Relaxed surfaces of CuFeIrS4 (Imma)

Miller indices refer to the conventional cell with roughly a = 6.7 Å, b = 7.1 Å, c = 9.8 Å. A slab's termination, or an adsorbate's site, needn't be the most stable one. Unless it was free, the lattice is the bulk crystal's, which may come from another functional.

A (110) slab (8 Cu, 8 Fe, 8 Ir and 32 S atoms), relaxed in r2SCAN with the first 26 atoms held:
56
Lattice="9.7411 0 0 0 9.7334 0 0 0 24.0522" pbc="T T F"
S 7.721 2.509 10.709
S 5.47 4.755 10.727
S 2.85 7.376 10.709
S 0.599 9.622 10.727
Ir 2.956 0 10.81
Fe 5.391 2.433 10.81
Ir 7.826 4.867 10.81
Fe 0.52 7.3 10.81
S 5.312 0.111 10.892
S 3.061 2.358 10.91
S 0.441 4.978 10.892
S 7.931 7.224 10.91
Cu 9.096 1.263 12.026
Cu 4.225 6.129 12.026
S 5.39 2.358 13.142
S 0.519 7.224 13.142
Ir 5.495 0 13.243
S 3.138 0.111 13.16
Fe 3.06 2.433 13.243
Ir 0.624 4.867 13.243
S 8.009 4.978 13.16
Fe 7.93 7.3 13.243
S 0.729 2.509 13.343
S 2.981 4.755 13.325
S 5.6 7.376 13.343
S 7.851 9.622 13.325
Cu 4.014 1.362 7.858
S 0.372 2.374 8.126
S 2.959 4.932 8.105
S 7.789 0.147 8.176
S 5.185 7.292 8.195
S 5.553 2.669 8.405
S 7.663 4.788 8.4
S 2.693 9.553 8.374
Ir 0.334 0.063 8.495
Fe 7.908 2.402 8.457
Ir 5.272 5.013 8.492
Fe 2.933 7.134 8.47
S 0.58 7.417 8.469
Cu 1.71 3.63 9.524
Cu 6.558 8.525 9.537
Cu 6.763 3.658 14.515
Cu 1.87 8.497 14.528
Ir 8.048 0.146 15.56
Fe 0.647 2.267 15.583
S 3 2.55 15.583
Ir 3.246 4.93 15.557
Fe 5.412 7.269 15.595
S 7.768 7.535 15.647
S 0.887 4.686 15.678
S 5.658 9.655 15.652
S 0.62 0.065 15.947
S 8.136 2.425 15.858
S 5.532 5.013 15.876
S 3.208 7.241 15.926
Cu 9.308 6.23 16.193

A (110) slab (8 Cu, 8 Fe, 8 Ir and 32 S atoms), relaxed in r2SCAN with the first 29 atoms held:
56
Lattice="9.7411 0 0 0 9.7334 0 0 0 24.0522" pbc="T T F"
Cu 4.014 1.362 6.608
S 7.789 0.147 6.926
S 0.372 2.374 6.876
S 2.959 4.932 6.855
S 5.185 7.292 6.945
S 7.663 4.788 7.15
S 2.693 9.553 7.124
Ir 0.334 0.063 7.245
Fe 7.908 2.402 7.207
S 5.553 2.669 7.155
Ir 5.272 5.013 7.242
Fe 2.933 7.134 7.22
S 0.58 7.417 7.219
Cu 1.71 3.63 8.274
Cu 6.558 8.525 8.287
S 7.721 2.509 9.459
S 5.47 4.755 9.477
S 2.85 7.376 9.459
S 0.599 9.622 9.477
Ir 2.956 0 9.56
S 5.312 0.111 9.642
Fe 5.391 2.433 9.56
Ir 7.826 4.867 9.56
S 0.441 4.978 9.642
Fe 0.52 7.3 9.56
S 3.061 2.358 9.66
S 7.931 7.224 9.66
Cu 9.096 1.263 10.776
Cu 4.225 6.129 10.776
S 3.188 0.118 11.899
S 5.439 2.36 11.897
S 0.798 2.5 11.907
S 8.066 5.005 11.901
S 0.554 7.229 11.899
S 5.654 7.37 11.902
Fe 3.135 2.443 11.971
Ir 0.701 4.835 11.974
Fe 7.969 7.336 11.953
Ir 5.559 9.715 11.988
S 3.024 4.749 12.054
S 7.891 9.641 12.083
Cu 6.818 3.675 13.246
Cu 1.911 8.511 13.257
Fe 0.708 2.285 14.175
Fe 5.474 7.295 14.179
Ir 8.103 0.144 14.306
S 3.045 2.544 14.289
Ir 3.289 4.933 14.276
S 7.8 7.53 14.347
S 0.933 4.652 14.407
S 5.707 9.646 14.388
S 8.206 2.431 14.55
S 5.573 5.042 14.563
S 3.28 7.248 14.605
S 0.676 0.1 14.653
Cu 9.265 6.133 14.879

A (110) slab with H2O added as an adsorbate (8 Cu, 8 Fe, 2 H, 8 Ir, 1 O and 32 S atoms), relaxed in r2SCAN with the first 29 atoms held:
59
Lattice="0 9.7334 0 -9.7411 0 0 0 0 24.0522" pbc="T T F"
Cu -5.727 1.362 6.608
S -1.952 0.147 6.926
S -9.369 2.374 6.876
S -6.782 4.932 6.855
S -4.556 7.292 6.945
S -2.078 4.788 7.15
S -7.048 9.553 7.124
Ir -9.407 0.063 7.245
Fe -1.833 2.402 7.207
S -4.188 2.669 7.155
Ir -4.469 5.013 7.242
Fe -6.808 7.134 7.22
S -9.161 7.417 7.219
Cu -8.031 3.63 8.274
Cu -3.183 8.525 8.287
S -2.02 2.509 9.459
S -4.271 4.755 9.477
S -6.891 7.376 9.459
S -9.142 9.622 9.477
Ir -6.786 0 9.56
S -4.429 0.111 9.642
Fe -4.35 2.433 9.56
Ir -1.915 4.867 9.56
S -9.3 4.978 9.642
Fe -9.221 7.3 9.56
S -6.68 2.358 9.66
S -1.81 7.224 9.66
Cu -0.645 1.263 10.776
Cu -5.516 6.129 10.776
S -6.555 0.117 11.896
S -4.304 2.359 11.895
S -8.939 2.502 11.897
S -1.675 5.009 11.9
S -9.19 7.229 11.897
S -4.09 7.377 11.891
Fe -6.605 2.441 11.967
Ir -9.04 4.835 11.975
Fe -1.776 7.337 11.95
Ir -4.196 9.715 11.997
S -6.716 4.749 12.053
S -1.837 9.655 12.138
Cu -2.923 3.67 13.232
Cu -7.831 8.509 13.243
Fe -9.023 2.289 14.159
Fe -4.278 7.286 14.165
S -6.689 2.552 14.286
Ir -6.444 4.939 14.274
S -1.957 7.51 14.336
Ir -1.67 0.114 14.396
S -8.797 4.653 14.411
S -4.055 9.639 14.379
S -1.518 2.453 14.538
S -4.162 5.032 14.556
S -6.468 7.252 14.603
S -9.033 0.105 14.654
Cu -0.489 6.117 14.854
O -1.648 0.166 16.631
H -0.699 0.074 16.817
H -1.851 1.093 16.827

A (110) slab with H2O added as an adsorbate (8 Cu, 8 Fe, 2 H, 8 Ir, 1 O and 32 S atoms, net moment 0.2 μB), relaxed in r2SCAN with the first 29 atoms held:
59
Lattice="0 9.7334 0 -9.7411 0 0 0 0 24.0522" pbc="T T F"
Cu -5.727 1.362 6.608
S -1.952 0.147 6.926
S -9.369 2.374 6.876
S -6.782 4.932 6.855
S -4.556 7.292 6.945
S -2.078 4.788 7.15
S -7.048 9.553 7.124
Ir -9.407 0.063 7.245
Fe -1.833 2.402 7.207
S -4.188 2.669 7.155
Ir -4.469 5.013 7.242
Fe -6.808 7.134 7.22
S -9.161 7.417 7.219
Cu -8.031 3.63 8.274
Cu -3.183 8.525 8.287
S -2.02 2.509 9.459
S -4.271 4.755 9.477
S -6.891 7.376 9.459
S -9.142 9.622 9.477
Ir -6.786 0 9.56
S -4.429 0.111 9.642
Fe -4.35 2.433 9.56
Ir -1.915 4.867 9.56
S -9.3 4.978 9.642
Fe -9.221 7.3 9.56
S -6.68 2.358 9.66
S -1.81 7.224 9.66
Cu -0.645 1.263 10.776
Cu -5.516 6.129 10.776
S -6.55 0.118 11.899
S -4.305 2.353 11.899
S -8.948 2.51 11.907
S -1.681 4.998 11.903
S -9.175 7.235 11.896
S -4.073 7.361 11.901
Fe -6.608 2.444 11.969
S -6.725 4.753 12.048
Ir -9.047 4.85 11.98
Fe -1.753 7.324 11.964
Ir -4.178 9.705 11.986
S -1.848 9.63 12.076
Cu -2.927 3.659 13.25
Cu -7.812 8.513 13.255
Fe -9.051 2.336 14.172
Fe -4.194 7.272 14.171
Ir -1.62 0.106 14.297
S -6.724 2.573 14.292
Ir -6.475 4.939 14.268
S -1.841 7.458 14.327
S -8.868 4.736 14.391
S -3.996 9.606 14.388
S -1.551 2.401 14.564
S -4.184 5.022 14.568
S -6.422 7.258 14.607
S -9.039 0.119 14.658
Cu -0.2 6.412 15.257
H -7.964 7.217 16.544
H -9.012 8.321 16.548
O -8.904 7.373 16.745

A (110) slab with NH3 added as an adsorbate (8 Cu, 8 Fe, 3 H, 8 Ir, 1 N and 32 S atoms, net moment 0.2 μB), relaxed in r2SCAN with the first 29 atoms held:
60
Lattice="0 9.7334 0 -9.7411 0 0 0 0 24.0522" pbc="T T F"
Cu -5.727 1.362 6.608
S -1.952 0.147 6.926
S -9.369 2.374 6.876
S -6.782 4.932 6.855
S -4.556 7.292 6.945
S -2.078 4.788 7.15
S -7.048 9.553 7.124
Ir -9.407 0.063 7.245
Fe -1.833 2.402 7.207
S -4.188 2.669 7.155
Ir -4.469 5.013 7.242
Fe -6.808 7.134 7.22
S -9.161 7.417 7.219
Cu -8.031 3.63 8.274
Cu -3.183 8.525 8.287
S -2.02 2.509 9.459
S -4.271 4.755 9.477
S -6.891 7.376 9.459
S -9.142 9.622 9.477
Ir -6.786 0 9.56
S -4.429 0.111 9.642
Fe -4.35 2.433 9.56
Ir -1.915 4.867 9.56
S -9.3 4.978 9.642
Fe -9.221 7.3 9.56
S -6.68 2.358 9.66
S -1.81 7.224 9.66
Cu -0.645 1.263 10.776
Cu -5.516 6.129 10.776
S -6.558 0.119 11.895
S -4.305 2.36 11.894
S -8.938 2.499 11.894
S -1.673 5.008 11.901
S -9.191 7.225 11.896
Fe -1.775 7.337 11.946
S -4.089 7.38 11.887
Fe -6.607 2.441 11.969
Ir -9.039 4.829 11.973
Ir -4.201 9.717 11.996
S -6.713 4.748 12.059
S -1.833 9.654 12.133
Cu -2.922 3.668 13.234
Cu -7.839 8.515 13.241
Fe -9.014 2.297 14.153
Fe -4.289 7.282 14.158
S -6.684 2.555 14.288
Ir -6.443 4.944 14.283
S -1.965 7.509 14.346
Ir -1.673 0.115 14.436
S -8.793 4.651 14.413
S -4.063 9.642 14.378
S -1.503 2.459 14.533
S -9.032 0.126 14.642
S -4.161 5.03 14.565
S -6.476 7.258 14.607
Cu -0.51 6.092 14.831
N -1.711 0.152 16.581
H -1.709 1.121 16.889
H -2.539 9.429 16.951
H -0.884 9.431 16.958
